Relaxed surfaces of SiI2F2 (Fmm2)

Miller indices refer to the conventional cell with roughly a = 8.4 Å, b = 14.4 Å, c = 5.0 Å. A slab's termination, or an adsorbate's site, needn't be the most stable one. Unless it was free, the lattice is the bulk crystal's, which may come from another functional.

A (010) slab (4 F, 4 I and 2 Si atoms), relaxed in r2SCAN:
10
Lattice="5.065 0 0 -2.3533 4.4851 0 0 0 25.6828" pbc="T T F"
I 0.674 1.115 7.141
Si 0.012 0.02 9.181
F 3.313 3.041 9.182
F 1.153 4.347 9.182
I 0.678 1.121 11.221
I 2.033 3.363 14.462
F 1.957 0.798 16.501
F -0.203 2.104 16.501
Si 1.368 2.263 16.502
I 2.03 3.357 18.542
